Relaxed point defects in AuSe (C2/m)

Each is one defect in a periodic cell, named by the atoms that it adds and removes. Nearby atoms may have rearranged, and its site needn't be the most stable one. Unless it was free, the lattice is the bulk crystal's, which may come from another functional.

One Se vacancy (Au24Se23), relaxed in r2SCAN+rVV10:
47
Lattice="-5.8929 5.5278 6.1079 -5.8929 -5.5278 6.1079 4.8772 0 12.2084" pbc="T T T"
Au -0.062 0 0.114
Se -4.194 -1.837 4.45
Se -4.194 1.837 4.45
Au -1.344 0 5.409
Au -5.881 -1.852 6.196
Au -5.881 1.852 6.196
Se -3.045 0 7.358
Se -3.612 -3.672 7.713
Se -3.612 3.672 7.713
Se -7.579 -1.868 7.913
Se -7.579 1.868 7.913
Au -2.508 -1.827 8.996
Au -2.508 1.827 8.996
Au 1.595 0 9.207
Au -6.648 0 9.295
Au -6.852 -3.807 9.42
Au -6.852 3.807 9.42
Se -1.765 -3.68 10.51
Se -1.617 0 10.457
Se -1.765 3.68 10.51
Se -10.107 0 10.61
Se -5.789 -1.927 10.705
Se -5.789 1.927 10.705
Au -3.393 0 12.13
Au -3.527 -3.713 12.168
Au 0.687 -1.873 12.221
Au 0.687 1.873 12.221
Au -3.527 3.713 12.168
Au -7.652 -1.783 12.252
Au -7.652 1.783 12.252
Se -1.134 -1.853 13.821
Se -5.159 0 13.825
Se -1.134 1.853 13.821
Se -5.235 -3.711 13.884
Se -5.235 3.711 13.884
Se 3.041 0 14.004
Au -8.611 0 15.237
Au -0.238 0 15.241
Au -0.222 -3.691 15.258
Au -4.299 -1.846 15.276
Au -4.299 1.846 15.276
Au -0.222 3.691 15.258
Se -3.388 -3.674 16.726
Se -3.385 0 16.698
Se -3.388 3.674 16.726
Au -5.167 0 18.346
Se -7.007 0 19.932

One Au vacancy (Au23Se24, charge +1), relaxed in r2SCAN+rVV10:
47
Lattice="-5.8929 5.5278 6.1079 -5.8929 -5.5278 6.1079 4.8772 0 12.2084" pbc="T T T"
Se -1.573 0.267 2.04
Se -0.153 0.251 4.071
Se -4.185 -1.852 4.523
Se -4.159 1.854 4.503
Au -1.801 0.205 5.875
Au -5.936 1.855 6.166
Au -5.815 -5.305 6.343
Au -5.815 -2.047 6.339
Se -3.46 -3.693 7.711
Se -3.431 0.01 7.692
Se -3.432 3.662 7.695
Se -7.463 -2.091 8.143
Au -2.553 -1.844 9.121
Au -2.544 1.834 9.143
Au 1.575 0.008 9.155
Au -6.748 0.065 9.162
Au -6.764 3.623 9.16
Se -6.046 -2.106 10.176
Se -1.724 -3.694 10.574
Se -10.082 0.024 10.627
Se -1.699 -0.015 10.59
Se -5.746 1.844 10.554
Se -1.692 3.681 10.588
Au -7.697 -2.061 11.981
Au -3.562 -3.686 12.159
Au 0.794 -1.815 12.244
Au -3.536 -0.027 12.177
Au -7.575 1.831 12.156
Au -3.528 3.71 12.177
Au 0.818 1.844 12.263
Se -1.041 -1.825 13.833
Se -1.018 1.85 13.849
Se -5.286 -3.681 13.862
Se -5.273 -0.014 13.873
Se -5.27 3.701 13.868
Au -8.441 -0.016 15.229
Au -0.198 -3.675 15.281
Au -4.318 -1.852 15.267
Au -0.189 0.002 15.304
Au -4.318 1.842 15.266
Au -0.192 3.703 15.299
Se -3.351 -3.691 16.668
Se -3.367 -0.018 16.662
Se -3.361 3.698 16.656
Au -5.107 -0.025 18.355
Se -6.943 0.007 19.943
Se -2.888 1.845 19.977

One Au vacancy (Au23Se24, charge -1), relaxed in r2SCAN+rVV10:
47
Lattice="-5.8929 5.5278 6.1079 -5.8929 -5.5278 6.1079 4.8772 0 12.2084" pbc="T T T"
Se 0.028 -0.004 4.407
Se -4.098 -1.842 4.49
Se -4.078 1.838 4.484
Au -1.73 -0.003 6.091
Au -5.886 1.781 6.104
Se -3.53 -3.698 7.722
Se -3.524 -0.002 7.741
Se -3.542 3.702 7.721
Au -6.785 -3.696 9.11
Au -2.609 -1.853 9.142
Au -2.618 1.851 9.141
Au -6.775 3.685 9.114
Au -6.825 -0.005 9.165
Au 1.591 -0.004 9.166
Se -5.856 -1.849 10.545
Se -1.68 -0.001 10.541
Se -5.845 1.83 10.545
Se -1.672 -3.696 10.555
Se -10.01 0.006 10.609
Se -1.68 3.688 10.554
Au -3.45 -3.702 12.209
Au -7.628 -1.826 12.207
Au 0.71 -1.825 12.213
Au -3.453 -0.001 12.207
Au -7.621 1.822 12.203
Au 0.717 1.824 12.21
Au -3.46 3.696 12.205
Se 3.091 -0.009 13.812
Se -5.228 -3.692 13.862
Se -1.065 -1.832 13.871
Se -5.227 -0.003 13.874
Se -1.055 1.846 13.872
Se -5.236 3.691 13.86
Au -0.14 -3.689 15.305
Au -4.292 -1.856 15.276
Au -8.501 -0.001 15.251
Au -0.089 0.002 15.255
Au -4.3 1.849 15.276
Au -0.128 3.695 15.306
Se -3.368 -3.707 16.696
Se -3.385 -0.004 16.675
Se -3.378 3.695 16.695
Au -1.035 -1.785 18.313
Au -5.18 -0.001 18.324
Se -2.839 -1.839 19.936
Se -2.819 1.837 19.93
Se -6.939 0.002 20.007

One Se vacancy (Au24Se23, charge -2), relaxed in r2SCAN+rVV10:
47
Lattice="-5.8929 5.5278 6.1079 -5.8929 -5.5278 6.1079 4.8772 0 12.2084" pbc="T T T"
Au -0.071 0.049 0.122
Se -4.128 -1.845 4.417
Se -4.185 1.812 4.438
Au -1.526 0.258 5.445
Au -5.909 1.702 6.142
Au -5.825 -1.78 6.157
Se -3.107 -0.015 7.405
Se -3.618 -3.706 7.714
Se -3.604 3.623 7.706
Se -7.538 -1.795 7.86
Au -2.518 -1.851 9.013
Au -2.506 1.807 9.02
Au 1.584 -0.019 9.207
Au -6.618 0.023 9.305
Au -6.844 -3.751 9.41
Au -6.819 3.877 9.516
Se -1.764 -3.724 10.511
Se -1.588 -0.013 10.461
Se -1.727 3.673 10.509
Se -10.111 0.005 10.62
Se -5.758 -1.891 10.714
Se -5.787 1.949 10.734
Au -3.359 -0.005 12.133
Au -3.508 3.729 12.147
Au -3.529 -3.772 12.163
Au 0.679 -1.941 12.219
Au -7.691 1.798 12.216
Au -7.631 -1.878 12.256
Au 0.694 1.879 12.25
Se -1.153 -1.899 13.808
Se -5.147 -0.022 13.8
Se -1.143 1.844 13.818
Se -5.242 3.717 13.844
Se -5.24 -3.742 13.871
Se 3.047 0.004 14.025
Au -8.61 -0.038 15.23
Au -0.215 -0.029 15.202
Au -4.31 1.857 15.238
Au -0.219 -3.699 15.262
Au -4.296 -1.855 15.264
Au -0.235 3.688 15.267
Se -3.406 -3.685 16.74
Se -3.435 0.035 16.694
Se -3.395 3.664 16.727
Au -5.235 0.062 18.331
Se -7.049 0.004 19.947
Se -2.715 1.79 20.067

One Se vacancy (Au24Se23, charge -1, atomic moments summing to 0.7 μB), relaxed in r2SCAN+rVV10:
47
Lattice="-5.8929 5.5278 6.1079 -5.8929 -5.5278 6.1079 4.8772 0 12.2084" pbc="T T T"
Au -0.073 0.006 0.105
Se -4.163 -1.848 4.421
Se -4.201 1.814 4.428
Au -1.525 0.18 5.427
Au -5.846 -1.754 6.174
Au -5.881 1.785 6.188
Se -3.121 -0.025 7.395
Se -3.628 -3.706 7.711
Se -3.611 3.62 7.706
Se -7.54 -1.751 7.892
Se -7.547 1.84 7.937
Au -2.509 -1.864 8.992
Au -2.507 1.791 9.005
Au 1.597 -0.004 9.219
Au -6.841 -3.769 9.397
Au -6.584 0.034 9.354
Au -6.847 3.869 9.476
Se -1.581 -0.037 10.44
Se -1.752 -3.731 10.489
Se -1.729 3.654 10.489
Se -10.113 -0.015 10.604
Se -5.757 -1.926 10.728
Se -5.769 1.98 10.763
Au -3.356 -0.019 12.111
Au -3.509 -3.76 12.155
Au 0.678 -1.937 12.231
Au -7.673 1.815 12.246
Au 0.669 1.888 12.236
Au -3.488 3.726 12.151
Au -7.64 -1.893 12.254
Se -1.156 -1.889 13.814
Se -5.133 -0.008 13.792
Se -1.163 1.849 13.816
Se -5.216 -3.724 13.876
Se -5.215 3.732 13.855
Se 3.033 0.02 13.997
Au -8.613 -0.043 15.222
Au -0.243 -0.021 15.212
Au -4.307 1.852 15.242
Au -0.229 -3.708 15.258
Au -4.299 -1.846 15.265
Au -0.241 3.683 15.251
Se -3.409 -3.669 16.746
Se -3.435 0.019 16.69
Se -3.403 3.656 16.732
Au -5.256 0.029 18.303
Se -7.054 -0.003 19.94

One interstitial Au atom (Au25Se24, charge +1), relaxed in r2SCAN+rVV10:
49
Lattice="-5.8929 5.5278 6.1079 -5.8929 -5.5278 6.1079 4.8772 0 12.2084" pbc="T T T"
Se -4.006 -1.844 4.421
Se -4.013 1.85 4.404
Se 0.026 0.001 4.551
Au -5.775 -1.836 6.094
Au -1.809 0.012 6.128
Au -5.793 1.86 6.068
Se -3.722 3.685 7.641
Se -3.667 -3.648 7.667
Se -3.673 -0.045 7.666
Se 0.399 -1.841 8.071
Au -2.784 -1.846 9.142
Au -2.867 1.804 9.091
Au -6.706 -3.672 9.211
Au -6.711 -0.004 9.206
Au 1.6 0 9.25
Au -6.758 3.685 9.217
Se -9.901 -0.009 10.504
Se -1.912 -3.71 10.566
Se -1.919 0.017 10.563
Se -2.32 3.68 10.576
Se -5.854 -1.839 10.678
Se -5.866 1.836 10.654
Au -7.714 -1.841 12.239
Au 0.813 -1.835 12.198
Au -11.675 -0.01 12.17
Au -7.694 1.817 12.24
Au -3.614 -3.681 12.299
Au -3.622 -0.008 12.297
Au 1.136 1.451 12.353
Au -3.904 3.675 12.388
Se -1.003 -1.841 13.811
Se 3.215 0.028 13.841
Se -0.897 1.81 13.755
Se -5.301 -3.667 14.044
Se -5.307 -0.014 14.047
Au -0.066 -3.673 15.229
Au -8.755 0.035 15.201
Au -0.061 -0.013 15.229
Au -0.026 3.686 15.17
Au -4.21 -1.843 15.375
Au -4.297 1.844 15.361
Se -3.115 -3.743 16.636
Se -3.13 0.053 16.646
Se -3.266 3.684 16.684
Au -5.999 -1.908 17.593
Au -4.814 0.342 18.419
Se -6.802 0.036 19.869
Se -2.681 -1.837 19.963
Se -2.696 1.832 19.951

One interstitial Se atom (Au24Se25, charge +2), relaxed in r2SCAN+rVV10:
49
Lattice="-5.8929 5.5278 6.1079 -5.8929 -5.5278 6.1079 4.8772 0 12.2084" pbc="T T T"
Se 0.398 -0.228 4.333
Au -2.52 1.068 5.576
Se -0.797 -0.488 6.333
Se -3.621 -3.558 7.632
Se -3.545 3.854 7.631
Se -3.777 0.195 7.67
Au -2.597 -1.669 8.912
Au -2.623 1.985 8.999
Au -6.743 -0.187 9.248
Au 1.824 -0.077 9.188
Au -6.695 3.495 9.204
Au -6.769 -3.875 9.309
Se -1.567 -3.489 10.297
Se -1.613 0.133 10.337
Se -10.132 0.068 10.525
Se -5.711 -2.01 10.622
Se -5.807 1.654 10.634
Au -3.193 -3.584 12.12
Au -3.306 -0.004 12.09
Au -7.713 1.697 12.136
Au -3.094 3.66 12.092
Au -7.547 -1.751 12.196
Au 0.767 -1.806 12.21
Au 4.799 -0.003 12.234
Au 0.733 1.801 12.175
Se -1.122 -1.778 13.724
Se -1.136 1.916 13.71
Se -4.789 3.581 13.84
Se -4.904 -3.742 13.862
Se 3.07 -0.168 13.95
Se -4.978 -0.092 13.863
Au -8.434 0.158 15.098
Au -0.256 3.797 15.147
Au -0.244 -3.61 15.183
Au -0.329 0.046 15.198
Au -4.094 -1.918 15.33
Au -4.11 1.72 15.346
Se -7.388 -1.733 16.387
Se 0.56 -1.782 16.664
Se 0.312 1.922 16.689
Se -3.267 -3.767 16.769
Se -3.233 -0.097 16.801
Se -3.264 3.595 16.775
Au -5.11 -0.028 18.32
Au -1.193 -1.955 18.364
Au -1.354 1.827 18.463
Se -6.999 0.105 19.814
Se -2.882 -2.038 20.131
Se -3.001 1.668 20.221

One interstitial Se atom (Au24Se25, charge +1, atomic moments summing to 0.8 μB), relaxed in r2SCAN+rVV10:
49
Lattice="-5.8929 5.5278 6.1079 -5.8929 -5.5278 6.1079 4.8772 0 12.2084" pbc="T T T"
Se 0.428 -0.209 4.257
Se -4.289 -1.769 4.448
Au -2.563 1.09 5.552
Se -0.814 -0.417 6.228
Se -3.626 -3.543 7.68
Se -3.544 3.849 7.666
Se -3.793 0.194 7.79
Au -2.603 -1.67 8.98
Au -2.619 1.993 9.054
Au -6.72 -3.858 9.248
Au 1.801 -0.111 9.168
Au -6.696 3.502 9.172
Au -6.774 -0.173 9.267
Se -1.545 -3.502 10.334
Se -1.599 0.138 10.373
Se -10.112 0.07 10.52
Se -5.731 -1.99 10.63
Se -5.846 1.674 10.653
Au -3.204 -3.618 12.127
Au -3.315 -0.003 12.098
Au -3.151 3.654 12.123
Au -7.571 -1.755 12.207
Au 0.784 -1.812 12.184
Au 4.806 -0.008 12.205
Au -7.738 1.751 12.164
Au 0.764 1.789 12.157
Se -1.096 -1.78 13.709
Se -1.105 1.917 13.692
Se -4.942 -3.771 13.845
Se 3.083 -0.157 13.919
Se -4.989 -0.095 13.865
Se -4.859 3.52 13.868
Au -8.42 0.16 15.121
Au -0.236 3.798 15.139
Au -0.226 -3.607 15.179
Au -0.314 0.05 15.184
Au -4.099 -1.939 15.3
Au -4.072 1.699 15.342
Se -7.395 -1.719 16.448
Se -3.256 -3.79 16.725
Se 0.29 1.918 16.691
Se -3.222 -0.133 16.795
Se -3.243 3.587 16.753
Au -5.109 -0.039 18.303
Au -1.15 -1.944 18.372
Au -1.367 1.812 18.464
Se -6.989 0.106 19.813
Se -2.869 -2.02 20.115
Se -3.019 1.668 20.214

Au in place of one Se atom (Au25Se23, charge +1), relaxed in r2SCAN+rVV10:
48
Lattice="-5.8929 5.5278 6.1079 -5.8929 -5.5278 6.1079 4.8772 0 12.2084" pbc="T T T"
Se -4.176 -1.83 4.42
Se -4.186 1.839 4.418
Au 0.724 -0.003 4.581
Au -1.631 0.083 5.795
Au -5.857 -1.872 6.189
Au -5.847 1.916 6.212
Se -3.369 -0.004 7.533
Se -3.626 -3.664 7.672
Se -3.628 3.639 7.671
Se -7.584 -1.872 7.902
Se -7.585 1.882 7.919
Au -2.595 -1.843 9.041
Au -2.597 1.823 9.049
Au 1.558 -0.01 9.187
Au -6.714 -3.764 9.349
Au -6.646 -0.001 9.293
Au -6.709 3.763 9.352
Se -1.805 -3.703 10.515
Se -1.679 -0.013 10.481
Se -1.799 3.684 10.518
Se -10.071 0 10.559
Se -5.762 -1.888 10.698
Se -5.764 1.881 10.699
Au -3.462 -0.007 12.144
Au -3.605 -3.737 12.165
Au -7.648 -1.88 12.23
Au 0.706 -1.867 12.202
Au 4.834 -0.008 12.243
Au -7.65 1.831 12.228
Au 0.688 1.868 12.198
Au -3.605 3.72 12.156
Se -1.116 -1.856 13.8
Se -5.217 -0.008 13.841
Se -1.133 1.869 13.8
Se -5.316 -3.711 13.907
Se -5.314 3.7 13.898
Se 3.121 -0.001 13.979
Au -0.201 -3.686 15.229
Au -8.631 -0.01 15.195
Au -0.252 0.005 15.227
Au -0.205 3.695 15.224
Au -4.316 -1.857 15.258
Au -4.323 1.84 15.255
Se -3.367 -0.008 16.636
Se -3.401 -3.694 16.689
Se -3.394 3.67 16.682
Au -5.134 -0.008 18.297
Se -6.964 0.006 19.892

Au in place of one Se atom (Au25Se23, charge -1), relaxed in r2SCAN+rVV10:
48
Lattice="-5.8929 5.5278 6.1079 -5.8929 -5.5278 6.1079 4.8772 0 12.2084" pbc="T T T"
Au -0.051 0.04 0.083
Se -1.734 -0.039 1.85
Se -4.181 -1.845 4.389
Se -4.226 1.819 4.386
Au 0.73 -0.026 4.713
Au -1.746 0.509 5.66
Au -5.872 -1.859 6.142
Au -5.92 1.766 6.135
Se -3.35 0.027 7.49
Se -3.588 -3.656 7.631
Se -3.602 3.654 7.636
Se -7.577 -1.899 7.872
Au -2.564 -1.819 8.996
Au -2.586 1.836 9.021
Au 1.579 -0.035 9.228
Au -6.654 -0.03 9.255
Au -6.713 -3.761 9.423
Au -6.612 3.725 9.395
Se -1.792 -3.7 10.481
Se -1.655 0.005 10.454
Se -1.754 3.687 10.478
Se -10.109 0.014 10.567
Se -5.707 -1.862 10.696
Se -5.718 1.806 10.7
Au -3.418 -0.006 12.144
Au -3.538 -3.726 12.173
Au -7.612 -1.912 12.209
Au 0.647 -1.924 12.23
Au -7.638 1.791 12.169
Au 0.646 1.876 12.243
Au -3.517 3.686 12.154
Se -1.22 -1.891 13.777
Se -1.215 1.901 13.788
Se -5.23 -3.718 13.92
Se -5.159 -0.024 13.865
Se -5.241 3.68 13.884
Au -0.25 -3.689 15.223
Au -8.628 -0.01 15.178
Au -0.287 -0.016 15.172
Au -0.26 3.724 15.222
Au -4.283 -1.86 15.321
Au -4.307 1.831 15.298
Se -3.385 0.008 16.731
Se -3.415 -3.721 16.777
Se -3.406 3.651 16.763
Au -5.21 0.043 18.33
Se -7.07 0.035 19.894
Se -2.734 1.826 20.08

Se in place of one Au atom (Au23Se25, charge +1), relaxed in r2SCAN+rVV10:
48
Lattice="-5.8929 5.5278 6.1079 -5.8929 -5.5278 6.1079 4.8772 0 12.2084" pbc="T T T"
Se 0.1 -0.03 4.426
Se -4.027 -1.756 4.516
Se -3.939 1.891 4.468
Au -5.876 -1.649 6.09
Au -1.686 0.038 6.09
Au -5.737 1.663 6.114
Se -3.477 -3.65 7.752
Se -3.466 0.053 7.764
Se -3.459 3.725 7.751
Au -6.662 -3.725 9.049
Au 1.449 -0.03 9.113
Au -6.687 3.63 9.127
Au -2.586 -1.806 9.188
Au -6.774 -0.051 9.17
Au -2.579 1.887 9.202
Se -5.809 -1.909 10.514
Se -1.678 -3.659 10.613
Se -1.688 0.031 10.618
Se -5.808 1.784 10.552
Se -1.678 3.732 10.625
Se -9.994 0.102 10.766
Au -3.49 -3.71 12.223
Au -7.554 -1.88 12.211
Au -3.532 -0.025 12.201
Au -7.588 1.855 12.202
Au 0.694 1.883 12.213
Au -3.513 3.714 12.212
Au 0.542 -1.89 12.258
Se -5.337 -3.728 13.797
Se -5.38 -0.057 13.779
Se 3.212 -0.082 13.765
Se -5.355 3.648 13.792
Se -1.011 1.942 13.939
Se -1.122 -1.789 14.002
Au -4.438 -1.879 15.2
Au -4.428 1.772 15.175
Au -8.463 0.037 15.285
Au -0.056 0.071 15.286
Au -0.056 3.772 15.342
Au -0.132 -3.614 15.391
Se -3.491 -3.707 16.594
Se -3.497 -0.041 16.61
Se -3.648 3.633 16.644
Se -1.484 4.908 17.816
Au -5.198 0.043 18.35
Se -2.797 -1.867 19.918
Se -2.714 1.785 19.915
Se -6.937 0.084 20.056
